Relaxed surfaces of NiNB (P-3m1)

Miller indices refer to the conventional cell with roughly a = 2.5 Å, c = 9.6 Å. A slab's termination, or an adsorbate's site, needn't be the most stable one. Unless it was free, the lattice is the bulk crystal's, which may come from another functional.

A (0001) slab (2 B, 2 N and 2 Ni atoms, net moment 1.3 μB), relaxed in RPBE:
6
Lattice="2.5314 0 0 -1.2657 2.1922 0 0 0 20.2353" pbc="T T F"
N 1.266 0.731 6.926
B 0 0 7.036
Ni 1.266 0.731 9.108
Ni 0 1.461 11.128
B 0 0 13.199
N 0 1.461 13.31

A (0001) slab with C added as an adsorbate (8 B, 1 C, 8 N and 8 Ni atoms, net moment 6.2 μB), relaxed in RPBE with the first 12 atoms held:
25
Lattice="5.0627 0 0 -2.5314 4.3845 0 0 0 20.2353" pbc="T T F"
N 1.266 0.731 5.676
N 3.797 0.731 5.676
N 0 2.923 5.676
N 2.531 2.923 5.676
B 0 0 5.786
B 2.531 0 5.786
B -1.266 2.192 5.786
B 1.266 2.192 5.786
Ni 1.266 0.731 7.858
Ni 3.797 0.731 7.858
Ni 0 2.923 7.858
Ni 2.531 2.923 7.858
Ni -1.272 3.65 9.811
Ni -0.02 1.45 9.903
Ni 2.518 1.463 9.903
Ni 1.26 3.641 9.903
N 2.487 1.431 12.022
B 1.229 2.171 11.965
B 3.744 2.151 11.972
N 1.217 3.631 12.022
B 2.469 4.359 11.972
N -0.042 1.437 12.056
N -1.334 3.614 12.161
B -0.017 4.375 12.459
C -0.821 3.911 13.749

A (0001) slab (8 B, 8 N and 8 Ni atoms, net moment 5.1 μB), relaxed in RPBE with the first 12 atoms held:
24
Lattice="5.0627 0 0 -2.5314 4.3845 0 0 0 20.2353" pbc="T T F"
N 1.266 0.731 5.676
N 3.797 0.731 5.676
N 0 2.923 5.676
N 2.531 2.923 5.676
B 0 0 5.786
B 2.531 0 5.786
B -1.266 2.192 5.786
B 1.266 2.192 5.786
Ni 1.266 0.731 7.858
Ni 3.797 0.731 7.858
Ni 0 2.923 7.858
Ni 2.531 2.923 7.858
Ni -0.001 1.461 9.877
Ni 2.528 1.463 9.881
Ni 1.265 3.65 9.881
Ni -1.263 3.655 9.875
B 1.259 2.188 11.965
B 3.791 2.189 11.964
B -0.007 4.38 11.967
B 2.525 4.381 11.964
N -0.007 1.457 12.073
N 2.525 1.457 12.075
N -1.272 3.65 12.073
N 1.259 3.65 12.075

A (0001) slab with CH3 added as an adsorbate (8 B, 1 C, 3 H, 8 N and 8 Ni atoms, net moment 4.1 μB), relaxed in RPBE with the first 12 atoms held:
28
Lattice="5.0627 0 0 -2.5314 4.3845 0 0 0 20.2353" pbc="T T F"
N 1.266 0.731 5.676
N 3.797 0.731 5.676
N 0 2.923 5.676
N 2.531 2.923 5.676
B 0 0 5.786
B 2.531 0 5.786
B -1.266 2.192 5.786
B 1.266 2.192 5.786
Ni 1.266 0.731 7.858
Ni 3.797 0.731 7.858
Ni 0 2.923 7.858
Ni 2.531 2.923 7.858
Ni 0 1.462 9.881
Ni 2.531 1.462 9.88
Ni -1.266 3.654 9.88
Ni 1.266 3.654 9.88
B 0 0 11.968
B 2.531 0 11.969
B -1.266 2.192 11.969
B 1.266 2.192 11.968
N 0 1.462 12.073
N 2.531 1.461 12.079
N -1.266 3.654 12.078
N 1.266 3.654 12.078
H 1.084 1.456 15.941
H 4.532 0.509 16.12
C 0.03 1.436 16.206
H -0.464 2.34 16.551
